Relaxed surfaces of Sr3Te2Sc2O12 (R-3)

Miller indices refer to the conventional cell with roughly a = 11.2 Å, c = 13.7 Å. A slab's termination, or an adsorbate's site, needn't be the most stable one. Unless it was free, the lattice is the bulk crystal's, which may come from another functional.

A (10-11) slab (48 O, 8 Sc, 12 Sr and 8 Te atoms), relaxed in r2SCAN with the first 38 atoms held:
76
Lattice="7.969 0 0 -0.0124 7.969 0 0 0 29.5914" pbc="T T F"
O 0.149 3.852 11.685
O 3.986 7.902 11.686
O 7.924 0.138 11.847
Sr 1.995 1.966 11.773
Sr 5.981 1.976 11.751
O 3.79 4.031 11.847
Sr 1.967 5.952 11.782
O 1.899 0.023 13.611
O 4.093 2.061 13.594
O 5.878 3.995 13.7
O 0.125 6.045 13.723
O 7.806 1.899 13.793
O 2.054 3.949 13.816
Te 3.966 3.972 13.758
Sc 7.95 3.972 13.758
Sc 3.96 7.957 13.758
Te 7.944 7.957 13.758
O 3.839 5.883 13.922
O 6.033 7.921 13.905
Sr 5.965 1.992 15.734
O 4.142 3.913 15.669
Sr 5.937 5.978 15.743
O 0.008 7.806 15.67
O 3.946 0.043 15.831
O 7.783 4.092 15.831
Sr 1.951 5.968 15.765
O 5.877 0.146 17.619
O 4.012 6.04 17.564
O 0.036 2.054 17.72
Sc 3.96 3.966 17.743
Te 7.944 3.966 17.743
O 1.886 4.145 17.687
Te 3.953 7.95 17.743
Sc 7.938 7.95 17.743
O 6.034 3.787 17.798
O 7.883 5.878 17.765
O 3.907 1.892 17.922
O 2.042 7.786 17.866
O 4.362 4.089 7.74
O 7.851 7.563 7.74
Sr 5.895 2.088 7.89
O 7.76 4.131 7.87
Sr 1.917 6.059 7.894
O 4.024 7.903 7.854
Sr 5.963 5.979 7.973
O 5.888 0.241 9.727
O 0.112 2.063 9.725
Sc 3.968 3.992 9.693
O 1.897 4.214 9.695
O 4.052 6.052 9.722
Sc 7.941 7.968 9.692
Te 7.96 3.973 9.752
Te 3.968 7.963 9.755
O 3.869 1.907 9.895
O 6.056 3.731 9.901
O 7.855 5.882 9.896
O 2.052 7.76 9.865
O 0.12 3.877 19.69
O 3.996 7.865 19.681
O 7.953 0.089 19.84
Sr 1.958 1.933 19.79
Sr 5.99 1.909 19.774
O 3.772 4.101 19.786
Sr 1.88 5.979 19.76
O 3.963 2.065 21.559
Te 3.947 3.978 21.622
O 1.961 7.963 21.598
O 7.965 1.959 21.704
Sc 7.889 4.013 21.675
O 0.07 6.014 21.728
Sc 4.035 7.833 21.658
Te 7.947 7.955 21.739
O 6.027 0.063 21.828
O 2.066 3.901 21.848
O 5.819 3.889 21.797
O 3.892 5.812 22.017

A (10-11) slab (48 O, 8 Sc, 12 Sr and 8 Te atoms), relaxed in r2SCAN with the first 38 atoms held:
76
Lattice="7.969 0 0 -0.0124 7.969 0 0 0 29.6054" pbc="T T F"
O 1.887 0.011 11.716
O 4.08 2.048 11.699
O 5.865 3.982 11.805
O 0.113 6.033 11.828
O 7.794 1.887 11.899
O 2.042 3.937 11.922
Te 3.953 3.96 11.863
Sc 7.938 3.96 11.863
Sc 3.947 7.944 11.863
Te 7.932 7.944 11.863
O 3.827 5.871 12.028
O 6.02 7.909 12.01
Sr 5.953 1.979 13.839
O 4.129 3.901 13.774
Sr 5.925 5.965 13.849
O -0.005 7.794 13.775
O 3.934 0.03 13.936
O 7.77 4.08 13.936
Sr 1.939 5.956 13.87
O 5.865 0.133 15.724
O 4 6.027 15.669
O 0.024 2.042 15.825
Sc 3.947 3.953 15.848
Te 7.932 3.953 15.848
O 1.873 4.132 15.792
Te 3.941 7.938 15.848
Sc 7.926 7.938 15.848
O 6.021 3.774 15.904
O 7.87 5.865 15.871
O 3.894 1.879 16.027
O 2.03 7.773 15.971
Sr 1.97 1.942 17.847
Sr 5.956 1.951 17.825
O 0.124 3.827 17.759
O 3.961 7.877 17.76
O 7.899 0.113 17.921
O 3.765 4.006 17.922
Sr 1.942 5.928 17.857
O 5.887 0.089 7.77
O 0.021 2.054 7.814
O 6.084 3.864 7.799
O 1.877 3.951 7.787
O 0.024 5.816 7.77
O 3.874 6.021 7.756
Sc 4.018 4.04 7.942
Te 3.947 7.947 7.878
Sc 7.858 7.875 7.939
O 3.934 1.964 8.036
Te 7.959 3.946 7.967
O 1.963 7.946 8.027
Sr 2.005 1.937 9.832
Sr 5.934 1.926 9.821
O 0.115 3.847 9.813
Sr 2 5.984 9.845
O 3.961 7.921 9.772
O 7.885 0.098 9.921
O 3.803 4.032 9.922
O 1.863 0.116 19.749
O 4.141 2.039 19.708
O 5.824 4.064 19.717
O 0.208 6.027 19.711
O 5.999 7.799 19.809
O 7.655 1.868 19.901
O 2.006 3.814 19.901
Sc 7.886 3.94 19.907
Te 3.917 3.951 19.855
O 3.648 5.858 19.929
Sc 3.918 7.925 19.916
Te 7.911 7.928 19.852
Sr 5.887 5.939 21.631
Sr 5.843 1.938 21.723
O 4.12 3.97 21.749
Sr 1.776 5.803 21.731
O 7.842 7.716 21.736
O 7.706 4.293 21.858
O 4.318 7.869 21.875
